Relaxed structures from a DFT study of the etch step (*Si)3Si• + Br2(g) → (*Si)3SiBr + Br(g) (the dangling bond taking Br from Br2) on Si(111), with one F on each top Si atom

They can include metastable forms and reference structures, such as a clean host or a free molecule. Learned potentials proposed many of the starting structures, and made any amorphous part.

A slab (Br2F8H9Si54, net moment 1 μB), relaxed in r2SCAN+rVV10 with the first 27 atoms held:
73
Lattice="11.531 0 0 -5.7655 9.9861 0 0 0 27.5" pbc="T T F"
H 1.922 1.11 6
H 5.765 1.11 6
H 9.609 1.11 6
H 0 4.438 6
H 3.844 4.438 6
H 7.687 4.438 6
H -1.922 7.767 6
H 1.922 7.767 6
H 5.766 7.767 6
Si 1.922 1.11 7.495
Si 5.765 1.11 7.495
Si 9.609 1.11 7.495
Si 0 4.438 7.495
Si 3.844 4.438 7.495
Si 7.687 4.438 7.495
Si -1.922 7.767 7.495
Si 1.922 7.767 7.495
Si 5.766 7.767 7.495
Si 0 0 8.28
Si 3.844 0 8.28
Si 7.687 0 8.28
Si -1.922 3.329 8.28
Si 1.922 3.329 8.28
Si 5.766 3.329 8.28
Si -3.844 6.657 8.28
Si 0 6.657 8.28
Si 3.844 6.657 8.28
Si 0 0.001 10.629
Si 7.689 0 10.628
Si -1.921 3.328 10.629
Si 1.922 3.331 10.629
Si 5.767 3.329 10.628
Si -3.842 6.657 10.628
Si 0.002 6.655 10.629
Si 3.844 6.657 10.631
Si -1.924 9.981 10.623
Si 0.002 2.22 11.416
Si 3.844 2.213 11.401
Si 7.688 2.219 11.415
Si -1.92 5.547 11.415
Si 1.924 5.549 11.425
Si 5.768 5.548 11.416
Si -3.845 8.875 11.415
Si -0.001 8.877 11.405
Si 3.845 8.877 11.416
Si 0 2.221 13.773
Si 3.843 2.212 13.752
Si 7.688 2.219 13.77
Si -1.92 5.549 13.771
Si 5.77 5.55 13.774
Si 1.92 5.554 13.787
Si -3.845 8.876 13.77
Si -0.006 8.88 13.756
Si 3.844 8.879 13.772
Si 1.922 1.111 14.529
Si 5.765 1.11 14.524
Si 9.61 1.111 14.531
Si 0 4.437 14.54
Si 3.848 4.429 14.505
Si 7.691 4.436 14.532
Si -1.921 7.769 14.526
Si 1.916 7.781 14.527
Si 5.763 7.768 14.535
F 1.93 1.107 16.131
F 5.759 1.102 16.126
F 9.611 1.117 16.132
F -0.005 4.432 16.141
F 7.703 4.431 16.134
F -1.915 7.773 16.128
F 1.888 7.82 16.125
F 5.767 7.765 16.136
Br 3.893 4.233 16.744
Br 3.051 6.207 18.78

A slab (Br2F8H9Si54, net moment 1 μB), relaxed in r2SCAN+rVV10 with the first 27 atoms held:
73
Lattice="11.531 0 0 -5.7655 9.9861 0 0 0 27.5" pbc="T T F"
H 1.922 1.11 6
H 5.765 1.11 6
H 9.609 1.11 6
H 0 4.438 6
H 3.844 4.438 6
H 7.687 4.438 6
H -1.922 7.767 6
H 1.922 7.767 6
H 5.766 7.767 6
Si 1.922 1.11 7.495
Si 5.765 1.11 7.495
Si 9.609 1.11 7.495
Si 0 4.438 7.495
Si 3.844 4.438 7.495
Si 7.687 4.438 7.495
Si -1.922 7.767 7.495
Si 1.922 7.767 7.495
Si 5.766 7.767 7.495
Si 0 0 8.28
Si 3.844 0 8.28
Si 7.687 0 8.28
Si -1.922 3.329 8.28
Si 1.922 3.329 8.28
Si 5.766 3.329 8.28
Si -3.844 6.657 8.28
Si 0 6.657 8.28
Si 3.844 6.657 8.28
Si 0 0 10.63
Si 3.844 -0.001 10.625
Si 7.688 0 10.63
Si -1.921 3.327 10.629
Si 1.927 3.33 10.633
Si 5.762 3.331 10.633
Si -3.841 6.66 10.623
Si -0.002 6.659 10.622
Si 3.844 6.653 10.633
Si 0.003 2.22 11.413
Si 3.846 2.211 11.422
Si 7.686 2.22 11.413
Si -1.921 5.548 11.409
Si 1.913 5.552 11.414
Si 5.776 5.552 11.416
Si -3.841 8.876 11.411
Si 0 8.875 11.411
Si 3.845 8.874 11.415
Si 0.002 2.217 13.77
Si 3.845 2.223 13.781
Si 7.688 2.217 13.771
Si -1.92 5.548 13.765
Si 1.923 5.545 13.77
Si 5.764 5.544 13.771
Si -3.844 8.876 13.768
Si 0.002 8.876 13.766
Si 3.844 8.873 13.772
Si 1.924 1.109 14.532
Si 5.766 1.108 14.532
Si 9.611 1.107 14.527
Si 0.002 4.436 14.527
Si 3.844 4.442 14.455
Si 7.689 4.437 14.525
Si -1.92 7.767 14.523
Si 1.922 7.762 14.529
Si 5.767 7.762 14.529
F 1.911 1.097 16.137
F 5.78 1.092 16.138
F 9.612 1.113 16.132
F -0.016 4.432 16.137
F 7.718 4.433 16.138
F -1.919 7.762 16.128
F 1.921 7.762 16.135
F 5.768 7.764 16.135
Br 5.039 4.285 17.684
Br 2.747 4.277 17.763

A slab (BrF8H9Si54), relaxed in r2SCAN+rVV10 with the first 27 atoms held:
72
Lattice="11.531 0 0 -5.7655 9.9861 0 0 0 27.5" pbc="T T F"
H 1.922 1.11 6
H 5.765 1.11 6
H 9.609 1.11 6
H 0 4.438 6
H 3.844 4.438 6
H 7.687 4.438 6
H -1.922 7.767 6
H 1.922 7.767 6
H 5.766 7.767 6
Si 1.922 1.11 7.495
Si 5.765 1.11 7.495
Si 9.609 1.11 7.495
Si 0 4.438 7.495
Si 3.844 4.438 7.495
Si 7.687 4.438 7.495
Si -1.922 7.767 7.495
Si 1.922 7.767 7.495
Si 5.766 7.767 7.495
Si 0 0 8.28
Si 3.844 0 8.28
Si 7.687 0 8.28
Si -1.922 3.329 8.28
Si 1.922 3.329 8.28
Si 5.766 3.329 8.28
Si -3.844 6.657 8.28
Si 0 6.657 8.28
Si 3.844 6.657 8.28
Si 0 0 10.629
Si 3.844 -0.001 10.627
Si 7.688 0 10.629
Si -1.922 3.328 10.629
Si 1.923 3.329 10.629
Si 5.765 3.329 10.629
Si -3.843 6.657 10.627
Si -0.001 6.658 10.627
Si 3.844 6.657 10.629
Si 0.002 2.219 11.416
Si 3.845 2.216 11.414
Si 7.688 2.219 11.416
Si -1.921 5.547 11.412
Si 1.92 5.549 11.412
Si 5.769 5.549 11.414
Si -3.843 8.876 11.413
Si 0.001 8.876 11.412
Si 3.844 8.875 11.416
Si 0.001 2.219 13.772
Si 3.844 2.22 13.769
Si 7.688 2.219 13.773
Si -1.921 5.547 13.767
Si 1.923 5.547 13.767
Si 5.765 5.547 13.769
Si -3.843 8.876 13.768
Si 0.001 8.876 13.766
Si 3.844 8.876 13.772
Si 1.923 1.11 14.53
Si 5.766 1.109 14.53
Si 9.611 1.109 14.529
Si 0.002 4.438 14.53
Si 3.844 4.438 14.522
Si 7.688 4.438 14.53
Si -1.92 7.766 14.524
Si 1.923 7.765 14.529
Si 5.767 7.765 14.53
F 1.921 1.101 16.133
F 5.769 1.098 16.133
F 9.612 1.108 16.133
F -0.005 4.441 16.133
F 7.698 4.44 16.133
F -1.919 7.766 16.128
F 1.916 7.77 16.132
F 5.773 7.772 16.133
Br 3.841 4.44 16.746
